Relaxed point defects in CaCdO2 (R-3m)

Each is one defect in a periodic cell, named by the atoms that it adds and removes. Nearby atoms may have rearranged, and its site needn't be the most stable one. Unless it was free, the lattice is the bulk crystal's, which may come from another functional.

O in place of one Cd atom (Ca16Cd15O33, charge -2), loosely relaxed in r2SCAN:
64
Lattice="6.763 -3.9046 -5.3821 0 7.8092 -5.3821 6.763 3.9046 5.3821" pbc="T T T"
Cd 5.066 2.915 -8.047
Cd 6.765 5.859 -8.047
O 5.125 0.962 -6.718
O 3.392 3.922 -6.721
O 6.77 3.894 -6.706
O 10.148 3.908 -6.723
O 1.686 6.829 -6.705
O 5.057 6.806 -6.719
O 8.485 6.784 -6.716
Ca 3.423 1.949 -5.374
Ca 0.004 7.802 -5.38
Ca 6.784 7.768 -5.376
Ca 10.139 7.804 -5.383
Ca 6.762 1.993 -5.298
Ca 10.089 1.979 -5.324
Ca 5.12 4.845 -5.295
Ca 8.417 4.847 -5.296
O 6.772 -0.027 -4.066
O 4.995 2.879 -4.098
O 8.517 2.881 -4.082
O 3.377 5.857 -4.06
O 6.762 5.942 -4.102
O 10.167 5.855 -4.066
O 11.857 8.767 -4.057
Cd 3.382 3.855 -2.761
Cd 5.111 6.853 -2.764
Cd 8.426 1.019 -2.69
Cd 5.146 1.058 -2.691
Cd 10.087 3.896 -2.692
Cd 8.415 6.721 -2.692
Cd 1.703 6.819 -2.668
Cd 10.155 9.749 -2.704
O 6.079 4.283 -1.597
O 6.81 1.735 -1.274
O 0.012 1.931 -1.332
O 10.17 1.932 -1.331
O 3.378 1.953 -1.346
O 1.686 4.864 -1.342
O 8.663 4.94 -1.276
O 4.82 5.03 -1.305
O 6.757 7.804 -1.343
O 5.092 10.728 -1.334
Ca 5.126 2.915 -0.084
Ca 8.392 2.96 -0.13
Ca 6.796 5.802 -0.09
Ca 3.39 -0.006 -0.023
Ca 1.7 2.929 -0.004
Ca 11.831 2.93 0.001
Ca 5.07 8.769 -0.005
Ca 8.462 8.77 -0.02
O 1.692 0.962 1.325
O 5.061 0.992 1.32
O 8.475 0.979 1.337
O 3.391 3.887 1.331
O 10.147 3.876 1.338
O 5.086 6.827 1.332
O 8.429 6.825 1.318
O 6.771 9.759 1.324
O 6.768 3.893 1.351
Cd 6.789 1.94 2.662
Cd 3.38 1.953 2.69
Cd 5.077 4.872 2.672
Cd 8.469 4.855 2.66
Cd 6.758 7.796 2.689

O in place of one Cd atom (Ca16Cd15O33, charge -4), loosely relaxed in r2SCAN:
64
Lattice="6.763 -3.9046 -5.3821 0 7.8092 -5.3821 6.763 3.9046 5.3821" pbc="T T T"
O 6.759 -1.951 -6.697
O 5.156 0.979 -6.717
O 8.377 0.978 -6.724
O 6.763 3.903 -6.729
O 3.435 3.989 -6.715
O 10.103 3.97 -6.726
O 5.026 6.743 -6.713
O 1.69 6.832 -6.699
O 8.493 6.755 -6.718
O 11.831 6.833 -6.698
Ca 3.439 1.99 -5.334
Ca 6.764 1.995 -5.308
Ca 10.092 1.985 -5.336
Ca 5.113 4.854 -5.298
Ca 8.417 4.855 -5.306
Ca 6.759 7.731 -5.328
O 6.763 -0.06 -4.132
O 5.03 2.902 -4.101
O 8.495 2.902 -4.108
O 11.83 2.951 -4.055
O 3.334 5.884 -4.113
O 6.764 5.897 -4.096
O 10.195 5.887 -4.132
Cd 5.074 0.994 -2.76
Cd 8.438 6.824 -2.76
Cd 6.761 -1.918 -2.669
Cd 8.408 1.028 -2.735
Cd 3.429 3.913 -2.737
Cd 10.073 3.916 -2.735
Cd 1.708 6.822 -2.673
Cd 5.089 6.787 -2.737
Cd 11.804 6.816 -2.67
O 6.721 1.402 -1.427
O 3.332 1.925 -1.386
O 10.182 1.929 -1.383
O 4.664 5.116 -1.396
O 8.898 5.188 -1.43
O 6.76 7.867 -1.389
O 6.825 3.861 -1.148
Ca 5.191 2.972 -0.261
Ca 6.784 5.728 -0.268
Ca 8.391 2.96 -0.183
Ca 3.397 0.001 -0.035
Ca 10.135 -0.001 -0.042
Ca 1.703 2.94 -0.034
Ca 11.83 2.937 -0.042
Ca 5.068 8.763 -0.032
Ca 8.457 8.767 -0.034
O 1.681 0.97 1.304
O 5.053 0.97 1.318
O 8.471 0.976 1.313
O 11.844 0.971 1.304
O 3.36 3.896 1.322
O 10.152 3.889 1.314
O 8.45 6.852 1.322
O 6.762 9.774 1.305
O 6.76 3.909 1.529
Cd 5.067 4.883 2.639
Cd 3.386 1.959 2.655
Cd 6.747 1.962 2.654
Cd 10.141 1.953 2.667
Cd 8.44 4.889 2.655
Cd 6.759 7.801 2.656
Ca 6.762 3.904 5.372

O in place of one Cd atom (Ca16Cd15O33, charge +1, atomic moments summing to 0.9 μB), loosely relaxed in r2SCAN:
64
Lattice="6.763 -3.9046 -5.3821 0 7.8092 -5.3821 6.763 3.9046 5.3821" pbc="T T T"
Cd 5.077 2.93 -8.068
Cd 8.446 2.916 -8.06
Cd 6.751 5.854 -8.06
Cd 10.105 5.834 -8.023
O 6.763 -1.952 -6.714
O 5.102 0.964 -6.733
O 3.386 3.934 -6.735
O 6.772 3.909 -6.702
O 1.693 6.83 -6.713
Ca 8.432 -0.979 -5.382
Ca 3.417 1.97 -5.429
Ca 3.369 7.789 -5.382
Ca 13.52 7.804 -5.374
Ca 6.778 1.987 -5.325
Ca 5.111 4.872 -5.323
Ca 8.416 4.857 -5.307
O 4.981 2.872 -4.087
O 8.579 2.853 -4.137
O 10.147 5.858 -4.063
O 6.761 6.001 -4.138
O 6.758 0.031 -4.007
O 3.408 5.833 -4.005
Cd 8.517 0.991 -2.771
Cd 5.119 6.881 -2.771
Cd 4.982 0.959 -2.749
Cd 11.849 1 -2.681
Cd 3.321 3.831 -2.75
Cd 10.093 3.901 -2.725
Cd 13.506 3.915 -2.703
Cd 8.425 6.791 -2.726
Cd 10.146 9.737 -2.704
Cd 6.792 9.76 -2.681
O 6.45 3.723 -2.131
O 6.6 2.435 -1.497
O 5.409 4.493 -1.499
O 5.077 -0.916 -1.35
O 8.439 -0.913 -1.361
O 10.11 1.963 -1.35
O 1.747 4.853 -1.35
O 3.43 7.763 -1.362
O 3.388 1.955 -1.317
O 8.569 4.95 -1.287
O 6.755 7.774 -1.35
Ca 6.77 -0.005 -0.018
Ca 10.139 0.007 -0.001
Ca 11.838 2.933 -0.011
Ca 8.488 2.999 -0.009
Ca 3.381 5.864 -0.017
Ca 6.841 5.851 -0.009
Ca 5.076 8.776 0
Ca 8.461 8.783 -0.011
Ca 4.98 2.875 0.178
O 1.698 0.978 1.344
O 5.078 0.972 1.317
O 8.425 1.03 1.269
O 11.838 0.982 1.323
O 3.382 3.911 1.317
O 6.753 3.898 1.313
O 10.126 3.898 1.318
O 5.105 6.781 1.27
O 8.44 6.817 1.318
O 6.771 9.759 1.324
Cd 8.431 4.866 2.697
O 5.066 2.924 4.022

O in place of one Cd atom (Ca16Cd15O33, charge -1, atomic moments summing to 0.9 μB), loosely relaxed in r2SCAN:
64
Lattice="6.763 -3.9046 -5.3821 0 7.8092 -5.3821 6.763 3.9046 5.3821" pbc="T T T"
Ca 6.763 3.9 -10.758
Cd 5.066 2.923 -8.052
Cd 8.455 2.919 -8.054
Cd 6.758 5.856 -8.051
Cd 10.129 5.86 -8.061
O 5.099 0.959 -6.727
O 3.381 3.918 -6.727
O 6.77 3.895 -6.701
O 1.687 6.829 -6.701
O 5.056 6.821 -6.726
O 8.475 6.812 -6.726
Ca 3.411 1.945 -5.401
Ca 10.133 1.956 -5.367
Ca 6.779 7.779 -5.399
Ca 10.134 7.806 -5.377
Ca 6.76 1.991 -5.301
Ca 5.109 4.853 -5.303
Ca 8.415 4.854 -5.299
O 6.77 -0.013 -4.055
O 4.973 2.876 -4.105
O 8.558 2.861 -4.126
O 10.155 5.85 -4.056
O 6.754 5.962 -4.105
O 3.38 5.853 -4.041
Cd 3.346 3.836 -2.776
Cd 5.108 6.888 -2.776
Cd 5.105 1.044 -2.706
Cd 8.428 1.031 -2.706
Cd 11.83 0.972 -2.69
Cd 10.078 3.889 -2.706
Cd 13.51 3.905 -2.68
Cd 8.409 6.76 -2.704
Cd 10.156 9.749 -2.703
Cd 6.788 9.754 -2.697
O 6.222 4.211 -1.619
O 1.722 4.859 -1.35
O 4.988 4.913 -1.378
O 3.411 7.784 -1.351
O 6.766 1.806 -1.283
O 0.008 1.94 -1.332
O 10.147 1.944 -1.335
O 3.385 1.962 -1.331
O 8.582 4.941 -1.286
O 6.751 7.79 -1.331
O 5.08 10.727 -1.332
Ca 8.407 2.953 -0.084
Ca 3.385 -0.011 -0.016
Ca 1.694 2.929 0.003
Ca 5.107 2.873 0.007
Ca 11.829 2.931 0.004
Ca 6.825 5.843 0.002
Ca 5.07 8.774 0.003
Ca 8.461 8.779 -0.017
O 1.693 0.966 1.332
O 5.06 0.995 1.325
O 8.46 0.989 1.333
O 11.85 0.962 1.324
O 3.406 3.889 1.316
O 10.133 3.885 1.332
O 5.094 6.81 1.315
O 8.427 6.825 1.323
O 6.768 9.757 1.331
O 6.761 3.9 1.357
Cd 8.467 4.852 2.685

O in place of one Cd atom (Ca16Cd15O33, charge -3, atomic moments summing to 0.9 μB), loosely relaxed in r2SCAN:
64
Lattice="6.763 -3.9046 -5.3821 0 7.8092 -5.3821 6.763 3.9046 5.3821" pbc="T T T"
Cd 8.457 2.923 -8.06
O 5.111 0.972 -6.723
O 8.39 0.976 -6.732
O 6.757 3.903 -6.722
O 3.417 3.962 -6.715
O 10.114 3.951 -6.736
O 5.036 6.762 -6.716
O 8.474 6.793 -6.727
Ca 10.104 1.973 -5.352
Ca 3.439 1.993 -5.33
Ca 6.758 1.997 -5.309
Ca 5.111 4.853 -5.294
Ca 8.412 4.857 -5.314
Ca 6.753 7.738 -5.34
O 6.762 -0.038 -4.1
O 5.021 2.899 -4.08
O 8.511 2.892 -4.122
O 3.342 5.878 -4.094
O 6.759 5.911 -4.091
O 10.17 5.871 -4.101
Cd 6.762 -1.934 -2.675
Cd 5.069 0.984 -2.743
Cd 8.371 1.072 -2.702
Cd 3.415 3.92 -2.723
Cd 10.021 3.921 -2.706
Cd 5.082 6.775 -2.721
Cd 8.43 6.819 -2.749
Cd 11.812 6.818 -2.673
Cd 10.148 9.752 -2.699
O 7.099 3.823 -1.533
O 3.357 1.947 -1.362
O 10.154 1.945 -1.358
O 6.752 7.832 -1.365
O 11.84 -0.969 -1.335
O 6.667 1.554 -1.332
O 13.52 1.939 -1.336
O 4.779 5.034 -1.335
O 8.765 5.163 -1.327
Ca 5.231 3.006 -0.285
Ca 6.774 5.713 -0.253
Ca 8.435 2.933 -0.087
Ca 3.398 0.013 -0.026
Ca 10.137 -0.008 -0.037
Ca 1.711 2.946 -0.02
Ca 11.836 2.934 -0.035
Ca 5.063 8.76 -0.023
Ca 8.45 8.765 -0.029
O 1.675 0.971 1.305
O 5.056 0.985 1.32
O 8.47 0.976 1.323
O 11.841 0.968 1.305
O 3.376 3.895 1.319
O 10.147 3.883 1.325
O 5.077 6.841 1.318
O 8.432 6.842 1.323
O 6.756 9.774 1.305
O 6.756 3.903 1.371
Cd 3.382 1.967 2.649
Cd 6.734 1.957 2.646
Cd 5.056 4.884 2.623
Cd 8.433 4.894 2.651
Cd 6.744 7.801 2.657
O 8.438 2.934 4.038
Ca 6.761 3.903 5.371

Ca in place of one O atom (Ca17Cd16O31, charge +2), loosely relaxed in r2SCAN:
64
Lattice="6.763 -3.9046 -5.3821 0 7.8092 -5.3821 6.763 3.9046 5.3821" pbc="T T T"
Ca 6.766 3.917 -8.54
Cd 6.766 0.022 -8.071
Cd 3.404 5.846 -8.071
Cd 10.13 5.846 -8.072
O 5.055 0.912 -6.654
O 8.476 0.913 -6.653
O 3.318 3.918 -6.654
O 10.212 3.918 -6.654
O 5.03 6.879 -6.651
O 8.502 6.878 -6.651
Ca 5.074 -0.993 -5.374
Ca 6.766 1.906 -5.36
Ca 1.677 4.891 -5.371
Ca 5.035 4.905 -5.355
Ca 8.497 4.906 -5.354
Ca 3.349 1.933 -5.294
Ca 10.183 1.933 -5.295
Ca 6.767 7.851 -5.29
O 6.766 0.076 -4.098
O 5.097 2.942 -4.072
O 8.436 2.942 -4.073
O 3.448 5.818 -4.095
O 6.766 5.833 -4.07
O 10.086 5.818 -4.092
O 3.408 -0.006 -4.018
O 10.126 -0.005 -4.018
O 1.699 2.953 -4.018
O 11.834 2.952 -4.018
O 5.059 8.771 -4.018
O 8.475 8.77 -4.017
Cd 1.717 0.99 -2.725
Cd 5.026 1.066 -2.671
Cd 8.506 1.066 -2.671
Cd 3.436 3.822 -2.669
Cd 10.097 3.821 -2.669
Cd 6.766 3.904 -2.669
Cd 5.172 6.831 -2.667
Cd 8.359 6.83 -2.667
Cd 6.766 9.735 -2.724
Cd 6.766 -1.356 -2.523
Cd 2.195 6.543 -2.526
Cd 11.337 6.543 -2.524
O 6.766 1.935 -1.328
O 3.382 1.951 -1.308
O 10.149 1.95 -1.308
O 5.064 4.886 -1.326
O 8.468 4.886 -1.326
O 6.765 7.811 -1.308
Ca 3.371 0.01 0.009
Ca 10.161 0.009 0.009
Ca 1.696 2.912 0.009
Ca 5.073 2.927 0.031
Ca 8.459 2.927 0.031
Ca 6.766 5.86 0.031
Ca 5.091 8.795 0.012
O 1.68 0.968 1.3
O 11.853 0.968 1.299
O 6.767 3.905 1.344
O 6.766 9.79 1.304
Cd 5.053 4.894 2.657
O 5.044 2.91 3.994
O 8.488 2.91 3.993
O 6.766 5.892 3.992
Ca 6.767 3.904 4.98

Ca in place of one O atom (Ca17Cd16O31, charge +4), loosely relaxed in r2SCAN:
64
Lattice="6.763 -3.9046 -5.3821 0 7.8092 -5.3821 6.763 3.9046 5.3821" pbc="T T T"
O 6.763 2.065 -9.328
O 5.159 4.835 -9.348
O 8.37 4.827 -9.333
Ca 6.753 3.925 -8.22
O 5.1 0.989 -6.676
O 8.434 0.993 -6.682
O 3.416 3.916 -6.681
O 10.121 3.917 -6.68
O 5.078 6.8 -6.676
O 8.456 6.804 -6.676
Ca 3.352 1.933 -5.303
Ca 6.767 1.865 -5.297
Ca 10.181 1.933 -5.308
Ca 4.997 4.926 -5.289
Ca 8.534 4.925 -5.294
Ca 6.766 7.849 -5.299
O 6.768 0.07 -4.187
O 3.444 5.822 -4.174
O 10.087 5.823 -4.181
O 5.113 2.95 -4.099
O 8.421 2.95 -4.101
O 6.766 5.816 -4.097
O 3.422 -0.007 -4.015
O 10.113 -0.007 -4.017
O 1.706 2.965 -4.018
O 11.828 2.965 -4.017
O 5.052 8.759 -4.017
O 8.482 8.76 -4.016
Cd 3.381 -1.95 -2.688
Cd 5.003 1.078 -2.678
Cd 8.53 1.077 -2.679
Cd 3.432 3.8 -2.676
Cd 10.097 3.793 -2.679
Cd 0.005 3.896 -2.686
Cd 6.767 3.905 -2.661
Cd 5.191 6.845 -2.675
Cd 8.339 6.846 -2.676
Cd 6.769 -1.273 -2.618
Cd 2.251 6.512 -2.628
Cd 11.269 6.492 -2.623
O 1.712 -0.988 -1.36
O 6.766 1.91 -1.369
O 0.005 1.97 -1.363
O 5.043 4.899 -1.365
O 8.492 4.9 -1.367
O 3.378 1.949 -1.309
O 10.153 1.949 -1.311
O 6.766 7.817 -1.309
Ca 3.371 0.016 -0.009
Ca 10.163 0.018 -0.01
Ca 1.702 2.906 -0.01
Ca 5.076 2.928 0.025
Ca 8.457 2.929 0.026
Ca 11.831 2.905 -0.011
Ca 6.767 5.857 0.025
Ca 5.097 8.79 -0.01
Ca 8.435 8.79 -0.009
O 6.768 3.905 1.317
Cd 3.394 1.957 2.696
Cd 6.768 1.961 2.664
Cd 5.084 4.877 2.662
Cd 8.45 4.876 2.663
O 5.061 2.919 4.021
Ca 6.767 3.904 5.124

Ca in place of one O atom (Ca17Cd16O31, charge -2), loosely relaxed in r2SCAN:
64
Lattice="6.763 -3.9046 -5.3821 0 7.8092 -5.3821 6.763 3.9046 5.3821" pbc="T T T"
Ca 6.713 3.909 -8.754
Cd 6.77 0.184 -8.07
Cd 3.597 5.717 -8.06
Cd 10.024 5.79 -8.08
Ca 5.112 -0.982 -5.383
Ca 6.77 1.913 -5.402
Ca 5.013 4.91 -5.387
Ca 8.477 4.897 -5.421
Ca 11.833 4.924 -5.358
Ca 10.201 7.793 -5.354
Ca 8.421 -1.02 -5.336
Ca 3.346 1.925 -5.255
Ca 10.187 1.934 -5.282
Ca 1.668 4.931 -5.324
Ca 3.336 7.795 -5.333
Ca 6.777 7.849 -5.272
O 5.112 2.949 -4.055
O 8.424 2.945 -4.07
O 6.759 5.816 -4.062
O 10.021 5.782 -4.057
O 3.418 -0.039 -4.007
O 10.139 -0.013 -4.016
O 6.768 0.104 -4.026
O 1.679 2.952 -3.986
O 11.849 2.959 -4.018
O 3.455 5.823 -3.988
O 5.06 8.781 -4.005
O 8.494 8.773 -4.013
Cd 1.764 0.993 -2.717
Cd 8.476 1.033 -2.662
Cd 11.791 1.014 -2.714
Cd 6.771 3.903 -2.651
Cd 10.108 3.879 -2.667
Cd 5.125 6.82 -2.655
Cd 6.786 9.694 -2.713
Cd 5.056 1.023 -2.644
Cd 3.415 3.864 -2.644
Cd 8.398 6.822 -2.644
Cd 6.731 -1.482 -2.38
Cd 2.033 6.607 -2.354
Cd 11.348 6.651 -2.409
O 3.407 1.962 -1.312
O 6.772 1.972 -1.273
O 10.119 1.98 -1.34
O 5.098 4.872 -1.273
O 8.437 4.865 -1.268
O 6.757 7.779 -1.322
O 8.558 -0.826 -1.223
O 1.81 4.699 -1.166
O 11.756 4.772 -1.213
O 3.56 7.815 -1.22
O 4.993 -0.774 -1.136
O 9.913 7.76 -1.079
Ca 5.064 2.915 0.053
Ca 8.483 2.911 0.057
Ca 6.773 5.878 0.059
O 11.96 0.95 0.805
O 6.745 9.835 0.948
O 1.686 0.96 1.072
O 6.775 3.9 1.354
O 5.016 2.881 3.879
O 8.562 2.874 3.903
O 6.791 5.948 3.885
Ca 6.78 3.901 4.841

Ca in place of one O atom (Ca17Cd16O31, charge +3, atomic moments summing to 0.4 μB), relaxed in r2SCAN:
64
Lattice="6.763 -3.9046 -5.3821 0 7.8092 -5.3821 6.763 3.9046 5.3821" pbc="T T T"
O 6.767 2.013 -9.39
O 5.119 4.855 -9.398
O 8.416 4.857 -9.399
Ca 6.769 3.92 -8.377
Cd 3.386 5.857 -8.069
O 5.074 0.953 -6.673
O 8.456 0.953 -6.672
O 3.366 3.915 -6.674
O 10.165 3.916 -6.673
O 5.056 6.843 -6.67
O 8.476 6.842 -6.67
Ca 3.35 1.933 -5.297
Ca 6.766 1.905 -5.337
Ca 10.182 1.933 -5.296
Ca 5.033 4.906 -5.332
Ca 8.499 4.906 -5.331
Ca 6.766 7.85 -5.292
O 6.766 0.082 -4.148
O 5.098 2.942 -4.075
O 8.434 2.942 -4.075
O 3.453 5.816 -4.143
O 6.766 5.832 -4.072
O 10.08 5.815 -4.142
O 3.413 -0.007 -4.017
O 10.121 -0.006 -4.016
O 1.701 2.957 -4.018
O 11.832 2.956 -4.017
O 5.057 8.766 -4.017
O 8.477 8.766 -4.017
Cd 5.015 1.074 -2.675
Cd 8.517 1.074 -2.675
Cd 3.437 3.808 -2.674
Cd 10.095 3.808 -2.674
Cd 0.004 3.905 -2.686
Cd 6.766 3.905 -2.664
Cd 5.184 6.837 -2.672
Cd 8.347 6.837 -2.672
Cd 3.385 9.761 -2.687
Cd 6.766 -1.301 -2.578
Cd 2.241 6.514 -2.583
Cd 11.294 6.517 -2.584
O 3.378 1.949 -1.307
O 6.766 1.923 -1.345
O 10.153 1.949 -1.307
O 5.051 4.894 -1.343
O 8.479 4.893 -1.343
O 6.765 7.816 -1.306
Ca 3.374 0.012 -0.001
Ca 10.158 0.011 -0.001
Ca 1.699 2.913 -0.001
Ca 5.075 2.928 0.028
Ca 8.457 2.928 0.028
Ca 11.833 2.913 -0.001
Ca 6.766 5.857 0.027
Ca 5.091 8.79 0.001
Ca 8.44 8.79 0
O 6.767 3.905 1.334
Cd 6.767 1.944 2.662
Cd 5.069 4.885 2.662
Cd 8.464 4.885 2.662
O 5.054 2.915 4.014
O 8.478 2.915 4.013
O 6.766 5.881 4.012
Ca 6.766 3.904 5.064

Cd in place of one O atom (Ca16Cd17O31, charge +2), loosely relaxed in r2SCAN:
64
Lattice="6.763 -3.9046 -5.3821 0 7.8092 -5.3821 6.763 3.9046 5.3821" pbc="T T T"
O 6.766 2.011 -9.384
O 5.126 4.85 -9.385
O 8.409 4.851 -9.383
Cd 6.768 0.007 -8.071
Cd 3.393 5.852 -8.071
Cd 10.142 5.853 -8.07
Cd 6.77 3.904 -7.965
O 6.766 -1.944 -6.726
O 1.702 6.827 -6.726
Ca 6.765 1.919 -5.401
Ca 5.053 4.894 -5.402
Ca 8.486 4.897 -5.398
Ca 3.354 1.933 -5.327
Ca 10.18 1.934 -5.326
Ca 6.767 7.846 -5.325
O 6.766 0.104 -4.142
O 5.098 2.941 -4.099
O 8.435 2.939 -4.1
O 3.472 5.802 -4.149
O 6.767 5.832 -4.098
O 10.06 5.803 -4.141
O 3.397 -0.004 -4.023
O 10.138 -0.003 -4.023
O 1.698 2.938 -4.023
O 11.838 2.938 -4.023
O 5.068 8.777 -4.023
O 8.466 8.778 -4.023
Cd 5.02 1.061 -2.684
Cd 8.512 1.06 -2.684
Cd 3.43 3.814 -2.685
Cd 10.102 3.814 -2.685
Cd 6.767 3.904 -2.7
Cd 5.177 6.838 -2.685
Cd 8.355 6.839 -2.683
Cd 6.766 -1.389 -2.63
Cd 2.185 6.551 -2.63
Cd 11.352 6.556 -2.632
O 6.765 1.941 -1.355
O 5.065 4.886 -1.356
O 8.466 4.885 -1.355
O 5.046 -0.926 -1.3
O 8.484 -0.927 -1.301
O 10.151 1.949 -1.308
O 3.381 1.952 -1.308
O 1.724 4.831 -1.301
O 11.807 4.831 -1.304
O 3.443 7.807 -1.302
O 6.763 7.811 -1.309
O 10.089 7.808 -1.301
O 5.069 10.732 -1.344
Ca 3.373 0.016 -0.001
Ca 10.159 0.011 0
Ca 1.699 2.911 0.002
Ca 5.079 2.931 0.018
Ca 8.454 2.93 0.017
Ca 11.834 2.912 -0.001
Ca 6.766 5.851 0.016
Ca 5.091 8.79 0.004
Ca 8.435 8.788 0
O 6.768 3.903 1.324
Cd 6.768 1.967 2.692
Cd 5.09 4.872 2.691
Cd 8.445 4.872 2.692
Ca 6.767 3.905 5.265

Cd in place of one O atom (Ca16Cd17O31, charge +4), loosely relaxed in r2SCAN:
64
Lattice="6.763 -3.9046 -5.3821 0 7.8092 -5.3821 6.763 3.9046 5.3821" pbc="T T T"
O 6.77 2.016 -9.33
O 5.127 4.856 -9.343
O 8.4 4.853 -9.337
Cd 6.756 3.907 -8.283
Cd 6.768 -0.026 -8.047
Cd 3.364 5.87 -8.047
Cd 10.172 5.87 -8.047
O 6.767 -1.935 -6.72
O 5.089 0.967 -6.662
O 8.445 0.97 -6.665
O 3.387 3.92 -6.666
O 10.145 3.917 -6.669
O 1.711 6.823 -6.718
O 5.064 6.824 -6.662
O 8.471 6.826 -6.662
O 11.824 6.823 -6.719
Ca 1.682 4.88 -5.372
Ca 3.353 1.934 -5.29
Ca 6.767 1.887 -5.316
Ca 10.178 1.934 -5.293
Ca 5.019 4.913 -5.312
Ca 8.513 4.913 -5.314
Ca 6.766 7.847 -5.289
O 6.765 0.078 -4.129
O 5.111 2.949 -4.085
O 8.422 2.949 -4.086
O 3.451 5.823 -4.125
O 6.767 5.817 -4.084
O 10.082 5.822 -4.131
O 3.42 -0.005 -4.001
O 10.115 -0.005 -4
O 1.707 2.961 -4.002
O 11.827 2.961 -4.002
O 5.054 8.762 -4.003
O 8.48 8.76 -4.002
Cd 1.703 0.98 -2.705
Cd 5.019 1.073 -2.66
Cd 8.513 1.073 -2.663
Cd 3.439 3.813 -2.661
Cd 10.092 3.807 -2.663
Cd 5.181 6.835 -2.662
Cd 8.346 6.835 -2.662
Cd 6.77 -1.345 -2.579
Cd 6.767 3.906 -2.65
Cd 2.192 6.54 -2.589
Cd 11.325 6.529 -2.583
O 3.376 1.949 -1.289
O 6.766 1.923 -1.339
O 10.156 1.947 -1.292
O 5.05 4.896 -1.337
O 8.484 4.897 -1.339
O 6.765 7.82 -1.29
Ca 3.378 0.013 0.012
Ca 10.156 0.012 0.011
Ca 1.7 2.921 0.01
Ca 5.077 2.932 0.041
Ca 8.458 2.93 0.041
Ca 11.832 2.918 0.008
Ca 6.766 5.856 0.041
Ca 5.087 8.785 0.011
O 6.769 3.905 1.353
Cd 6.768 1.946 2.677
Cd 5.071 4.884 2.677
Ca 6.767 3.904 5.102

Cd in place of one O atom (Ca16Cd17O31, charge -2), loosely relaxed in r2SCAN:
64
Lattice="6.763 -3.9046 -5.3821 0 7.8092 -5.3821 6.763 3.9046 5.3821" pbc="T T T"
Cd 6.771 0.12 -8.04
Cd 6.78 3.578 -7.597
O 6.766 -1.934 -6.725
Ca 5.018 4.879 -5.463
Ca 8.522 4.877 -5.463
Ca 6.759 -3.865 -5.355
Ca 6.773 1.838 -5.331
Ca 3.345 1.958 -5.341
Ca 1.649 4.935 -5.324
Ca 11.885 4.935 -5.319
O 3.516 5.814 -4.155
O 6.769 5.807 -4.161
O 10.019 5.822 -4.156
O 6.765 0.031 -4.068
O 5.099 2.93 -4.098
O 8.44 2.93 -4.095
O 1.682 2.936 -4.012
O 11.857 2.935 -4.009
Cd 6.75 -1.711 -2.718
Cd 1.67 0.987 -2.671
Cd 5.038 1 -2.695
Cd 8.491 0.999 -2.695
Cd 3.422 3.84 -2.678
Cd 6.77 3.91 -2.714
Cd 10.117 3.863 -2.684
Cd 5.21 6.844 -2.699
Cd 8.329 6.847 -2.7
Cd 3.369 9.726 -2.7
Cd 10.157 9.739 -2.707
Cd 2.303 6.647 -2.596
Cd 11.245 6.707 -2.63
O 1.686 -0.952 -1.343
O 11.841 -0.953 -1.342
O 5.024 -0.907 -1.328
O 8.497 -0.914 -1.334
O 3.418 1.948 -1.325
O 6.764 1.962 -1.346
O 10.11 1.961 -1.337
O 11.762 4.778 -1.26
O 5.098 4.885 -1.327
O 8.432 4.888 -1.328
O 6.767 7.822 -1.3
O 1.787 4.74 -1.24
O 3.644 7.852 -1.222
O 9.896 7.856 -1.221
Ca 3.371 0.013 -0.012
Ca 6.765 0 -0.026
Ca 10.153 0.022 -0.026
Ca 1.713 2.901 -0.001
Ca 5.084 2.929 0.01
Ca 8.446 2.933 0.006
Ca 11.816 2.922 -0.023
Ca 6.767 5.88 0.034
Ca 3.431 5.855 0.057
O 1.739 1.045 1.214
O 11.773 1.07 1.187
O 6.768 9.787 1.244
O 5.102 0.974 1.32
O 8.426 0.979 1.316
O 3.419 3.91 1.346
O 6.767 3.91 1.311
O 10.114 3.921 1.337
Cd 6.764 1.982 2.717
Cd 5.1 4.89 2.713

Cd in place of one O atom (Ca16Cd17O31, charge +3, atomic moments summing to 0.6 μB), loosely relaxed in r2SCAN:
64
Lattice="6.763 -3.9046 -5.3821 0 7.8092 -5.3821 6.763 3.9046 5.3821" pbc="T T T"
O 6.766 2.026 -9.364
O 5.143 4.843 -9.364
O 8.393 4.844 -9.364
Cd 6.768 3.903 -8.124
O 5.066 0.946 -6.682
O 8.466 0.945 -6.681
O 3.354 3.911 -6.682
O 10.178 3.911 -6.681
O 1.705 6.826 -6.733
O 5.054 6.856 -6.68
O 8.478 6.855 -6.681
Ca 6.766 1.908 -5.369
Ca 5.039 4.901 -5.368
Ca 8.494 4.902 -5.366
Ca 3.352 1.933 -5.316
Ca 10.18 1.933 -5.315
Ca 6.766 7.847 -5.315
O 6.766 0.094 -4.147
O 5.103 2.944 -4.101
O 8.43 2.943 -4.101
O 3.466 5.809 -4.148
O 6.766 5.826 -4.099
O 10.067 5.809 -4.147
O 3.409 -0.007 -4.021
O 10.126 -0.006 -4.02
O 1.701 2.951 -4.021
O 11.833 2.95 -4.02
O 5.059 8.768 -4.021
O 8.475 8.768 -4.021
Cd 3.379 -1.949 -2.686
Cd 5.019 1.067 -2.68
Cd 8.512 1.066 -2.681
Cd 3.435 3.81 -2.681
Cd 10.098 3.811 -2.681
Cd 0.004 3.895 -2.685
Cd 6.767 3.904 -2.686
Cd 5.182 6.836 -2.68
Cd 8.35 6.837 -2.679
Cd 6.765 -1.362 -2.613
Cd 2.204 6.537 -2.613
Cd 11.332 6.54 -2.615
O 6.766 1.932 -1.355
O 0.003 1.964 -1.351
O 5.058 4.89 -1.355
O 8.474 4.89 -1.355
O 3.375 1.947 -1.305
O 10.156 1.947 -1.307
O 6.765 7.818 -1.306
O 5.066 10.731 -1.35
Ca 3.373 0.011 0
Ca 10.16 0.011 0
Ca 1.697 2.912 0.001
Ca 5.076 2.929 0.02
Ca 8.457 2.928 0.019
Ca 11.834 2.913 -0.001
Ca 6.767 5.855 0.02
Ca 5.09 8.789 0.001
Ca 8.441 8.789 -0.001
O 6.768 3.903 1.326
Cd 3.393 1.956 2.697
Cd 6.767 1.957 2.674
Cd 5.082 4.877 2.674
Cd 8.453 4.877 2.674
Ca 6.767 3.904 5.18
